Relaxed crystal structures

Sc6Ni18Ge11 (Immm), relaxed in r2SCAN:
{"group": "Immm", "cell": {"a": 8.14, "b": 12.422, "c": 18.196}, "sites": [["Sc", "4i", 0, 0, 0.1304], ["Sc", "4i", 0, 0, 0.3105], ["Sc", "8l", 0, 0.3166, 0.2805], ["Sc", "8n", 0.2052, 0.3182, 0], ["Ni", "4g", 0, 0.1184, 0], ["Ni", "4j", 0.5, 0, 0.0671], ["Ni", "8l", 0, 0.1677, 0.4232], ["Ni", "8l", 0, 0.4007, 0.1141], ["Ni", "8m", 0.2345, 0, 0.4243], ["Ni", "8m", 0.3354, 0, 0.2921], ["Ni", "16o", 0.167, 0.1535, 0.2175], ["Ni", "16o", 0.2205, 0.3524, 0.4152], ["Ge", "2c", 0.5, 0.5, 0], ["Ge", "2d", 0.5, 0, 0.5], ["Ge", "4e", 0.229, 0, 0], ["Ge", "4h", 0, 0.3218, 0.5], ["Ge", "8l", 0, 0.2151, 0.1143], ["Ge", "8m", 0.3234, 0, 0.1693], ["Ge", "16o", 0.2343, 0.1677, 0.3432]]}

Ta3Ni2Ge (Fd-3m), relaxed in r2SCAN:
{"group": "Fd-3m", "origin": 2, "cell": {"a": 11.21}, "sites": [["Ta", "48f", 0.3262, 0.125, 0.125], ["Ni", "32e", 0.2907, 0.2907, 0.2907], ["Ge", "16d", 0.5, 0.5, 0.5]]}

Nb4NiGe (I422), relaxed in r2SCAN:
{"group": "I422", "cell": {"a": 6.213, "c": 5.067}, "sites": [["Nb", "8j", 0.1567, 0.6567, 0.25], ["Ni", "2a", 0, 0, 0], ["Ge", "2b", 0, 0, 0.5]]}

Sc2Ir5Ge (Pbam), relaxed in r2SCAN:
{"group": "Pbam", "cell": {"a": 5.474, "b": 10.91, "c": 4.03}, "sites": [["Ge", "2a", 0, 0, 0], ["Sc", "4h", 0.3068, 0.1384, 0.5], ["Ir", "2c", 0, 0.5, 0], ["Ir", "4g", 0.0561, 0.2545, 0], ["Ir", "4h", 0.306, 0.3897, 0.5]]}

Sc2NiOs3 (R-3m), relaxed in r2SCAN:
{"group": "R-3m", "cell": {"a": 5.115, "c": 12.532}, "sites": [["Sc", "6c", 0, 0, 0.377], ["Ni", "3a", 0, 0, 0], ["Os", "9d", 0.5, 0, 0.5]]}

Sc2Os3Ge (R-3m), relaxed in r2SCAN:
{"group": "R-3m", "cell": {"a": 5.282, "c": 12.306}, "sites": [["Sc", "6c", 0, 0, 0.3775], ["Ge", "3a", 0, 0, 0], ["Os", "9d", 0.5, 0, 0.5]]}

Sc3Ni2Os4 (I41/amd), relaxed in r2SCAN:
{"group": "I4_1/amd", "origin": 2, "cell": {"a": 5.04, "c": 22.12}, "sites": [["Sc", "4a", 0, 0.75, 0.125], ["Sc", "8e", 0, 0.25, 0.2111], ["Ni", "8c", 0, 0, 0], ["Os", "16h", 0, -0.0087, 0.3328]]}

Sc3Ni2Os4 (C2/m), relaxed in r2SCAN:
{"group": "C2/m", "cell": {"a": 8.883, "b": 5.061, "c": 12.439, "beta": 91.04}, "sites": [["Sc", "4i", 0.0009, 0, 0.1215], ["Sc", "4i", 0.3322, 0, 0.4557], ["Sc", "4i", 0.3312, 0, 0.2069], ["Ni", "2b", 0, 0.5, 0], ["Ni", "2c", 0, 0, 0.5], ["Ni", "4i", 0.3358, 0, 0.8358], ["Os", "4e", 0.25, 0.25, 0], ["Os", "4i", 0.8314, 0, 0.3309], ["Os", "8j", 0.5808, 0.2495, 0.3319]]}

Sc3Ni2Os4 (Cmcm), relaxed in r2SCAN:
{"group": "Cmcm", "cell": {"a": 15.171, "b": 8.87, "c": 8.341}, "sites": [["Sc", "8f", 0, 0.6667, 0.066], ["Sc", "16h", 0.3334, 0.6657, 0.0698], ["Ni", "4a", 0, 0, 0], ["Ni", "8e", 0.3337, 0, 0], ["Ni", "4c", 0, 0.1658, 0.25], ["Os", "8g", 0.0831, 0.9165, 0.25], ["Os", "8g", 0.3344, 0.1674, 0.25], ["Os", "8g", 0.4204, 0.9133, 0.25], ["Os", "8g", 0.2485, 0.9142, 0.25]]}
